Relaxed crystal structures

Ag2BeSnTe4 (I-42m), relaxed in HSE06+D3:
{"group": "I-42m", "cell": {"a": 5.945, "c": 12.953}, "sites": [["Ag", "4d", 0, 0.5, 0.25], ["Be", "2a", 0, 0, 0], ["Sn", "2b", 0, 0, 0.5], ["Te", "8i", 0.2253, 0.2253, 0.1168]]}

Ag2BeSiTe4 (I-42m), relaxed in HSE06+D3:
{"group": "I-42m", "cell": {"a": 5.733, "c": 12.979}, "sites": [["Ag", "4d", 0, 0.5, 0.25], ["Be", "2a", 0, 0, 0], ["Si", "2b", 0, 0, 0.5], ["Te", "8i", 0.2442, 0.2442, 0.1099]]}

Ag2HgSnTe4 (I-42m), relaxed in HSE06+D3:
{"group": "I-42m", "cell": {"a": 6.335, "c": 12.809}, "sites": [["Ag", "4d", 0, 0.5, 0.25], ["Hg", "2a", 0, 0, 0], ["Sn", "2b", 0, 0, 0.5], ["Te", "8i", 0.2457, 0.2457, 0.3718]]}

Li2HgSiTe4 (I-42m), relaxed in HSE06+D3:
{"group": "I-42m", "cell": {"a": 6.09, "c": 12.161}, "sites": [["Li", "4d", 0, 0.5, 0.25], ["Hg", "2a", 0, 0, 0], ["Si", "2b", 0, 0, 0.5], ["Te", "8i", 0.227, 0.227, 0.3727]]}

Li2CdSiTe4 (I-42m), relaxed in HSE06+D3:
{"group": "I-42m", "cell": {"a": 6.108, "c": 12.114}, "sites": [["Li", "4d", 0, 0.5, 0.25], ["Cd", "2a", 0, 0, 0], ["Si", "2b", 0, 0, 0.5], ["Te", "8i", 0.2271, 0.2271, 0.3728]]}

CuBe2GaTe4 (I-42m), relaxed in HSE06+D3:
{"group": "I-42m", "cell": {"a": 5.737, "c": 11.509}, "sites": [["Cu", "2a", 0, 0, 0], ["Be", "4d", 0, 0.5, 0.25], ["Ga", "2b", 0, 0, 0.5], ["Te", "8i", 0.2454, 0.2454, 0.1347]]}
